Relaxed surfaces of KAg5Cd7 (Imm2)

Miller indices refer to the conventional cell with roughly a = 5.7 Å, b = 10.1 Å, c = 10.0 Å. A slab's termination, or an adsorbate's site, needn't be the most stable one. Unless it was free, the lattice is the bulk crystal's, which may come from another functional.

A (011) slab (10 Ag, 14 Cd and 2 K atoms), relaxed in r2SCAN with the first 13 atoms held:
26
Lattice="5.6712 0 0 2.8356 6.9732 0 0 0 28.083" pbc="T T F"
Cd 5.671 2.528 10.909
Cd 2.836 4.62 10.931
Ag 2.836 1.694 11.753
Cd 5.671 5.668 11.881
K 5.671 0.159 13.305
Ag 4.255 3.612 13.33
Ag 7.088 3.612 13.33
Cd 2.836 1.599 14.753
Cd 5.671 5.563 14.892
Cd 5.671 2.561 15.79
Cd 2.836 4.701 15.764
Ag 1.419 0.173 16.825
Ag 4.252 0.173 16.825
Cd 5.671 1.794 7.962
Cd 2.836 5.344 7.977
Cd 5.671 4.727 8.551
Cd 2.836 2.441 8.702
Ag 1.432 0.082 9.8
Ag 4.24 0.082 9.8
Cd 2.836 2.5 17.877
Cd 5.671 4.822 17.852
Ag 5.671 1.818 18.691
Cd 2.836 5.962 19.035
Ag 4.243 3.774 20.056
Ag 7.1 3.774 20.056
K 2.836 0.365 20.802

A (011) slab (10 Ag, 14 Cd and 2 K atoms), relaxed in r2SCAN with the first 18 atoms held:
26
Lattice="5.6712 0 0 2.8356 6.9732 0 0 0 28.083" pbc="T T F"
K 2.836 0.365 6.031
Ag 4.243 3.774 6.777
Ag 7.1 3.774 6.777
Cd 2.836 5.962 7.798
Ag 5.671 1.818 8.142
Cd 2.836 2.5 8.956
Cd 5.671 4.822 8.981
Ag 1.419 0.173 10.008
Ag 4.252 0.173 10.008
Cd 5.671 2.561 11.043
Cd 2.836 4.701 11.069
Cd 5.671 5.563 11.941
Cd 2.836 1.599 12.08
K 5.671 0.159 13.528
Ag 4.255 3.612 13.503
Ag 7.088 3.612 13.503
Cd 5.671 5.668 14.952
Ag 2.836 1.694 15.08
Cd 5.671 2.577 15.868
Cd 2.836 4.589 15.864
Ag 1.425 0.09 17.015
Ag 4.246 0.09 17.015
Cd 2.836 2.432 18.128
Cd 5.671 4.754 18.278
Cd 5.671 1.827 18.823
Cd 2.836 5.332 18.817

A (011) slab with CO added as an adsorbate (10 Ag, 1 C, 14 Cd, 2 K and 1 O atoms), relaxed in r2SCAN with the first 19 atoms held:
28
Lattice="5.6712 0 0 2.8356 6.9732 0 0 0 28.083" pbc="T T F"
Cd 5.671 1.794 6.712
Cd 2.836 5.344 6.727
Cd 5.671 4.727 7.301
Cd 2.836 2.441 7.452
Ag 1.432 0.082 8.55
Ag 4.24 0.082 8.55
Cd 5.671 2.528 9.659
Cd 2.836 4.62 9.681
Ag 2.836 1.694 10.503
Cd 5.671 5.668 10.631
K 5.671 0.159 12.055
Ag 4.255 3.612 12.08
Ag 7.088 3.612 12.08
Cd 2.836 1.599 13.503
Cd 5.671 5.563 13.642
Cd 5.671 2.561 14.54
Cd 2.836 4.701 14.514
Ag 1.419 0.173 15.575
Ag 4.252 0.173 15.575
Cd 5.73 4.805 16.616
Cd 2.795 2.506 16.663
Ag 5.691 1.822 17.426
Cd 2.819 5.932 17.737
Ag 4.23 3.762 18.764
Ag 7.084 3.791 18.929
K 2.82 0.371 19.635
C 6.671 4.383 20.941
O 6.351 5.286 21.587

A (011) slab with CO added as an adsorbate (10 Ag, 1 C, 14 Cd, 2 K and 1 O atoms), relaxed in r2SCAN with the first 19 atoms held:
28
Lattice="5.6712 0 0 2.8356 6.9732 0 0 0 28.083" pbc="T T F"
Cd 5.671 1.794 6.712
Cd 2.836 5.344 6.727
Cd 5.671 4.727 7.301
Cd 2.836 2.441 7.452
Ag 1.432 0.082 8.55
Ag 4.24 0.082 8.55
Cd 5.671 2.528 9.659
Cd 2.836 4.62 9.681
Ag 2.836 1.694 10.503
Cd 5.671 5.668 10.631
K 5.671 0.159 12.055
Ag 4.255 3.612 12.08
Ag 7.088 3.612 12.08
Cd 2.836 1.599 13.503
Cd 5.671 5.563 13.642
Cd 5.671 2.561 14.54
Cd 2.836 4.701 14.514
Ag 1.419 0.173 15.575
Ag 4.252 0.173 15.575
Cd 2.836 2.515 16.696
Cd 5.671 4.852 16.681
Ag 5.671 1.86 17.354
Cd 2.836 5.907 17.738
Ag 4.223 3.758 18.926
Ag 7.119 3.758 18.926
K 2.836 0.412 19.737
C 5.671 2.933 20.461
O 5.671 1.994 21.155
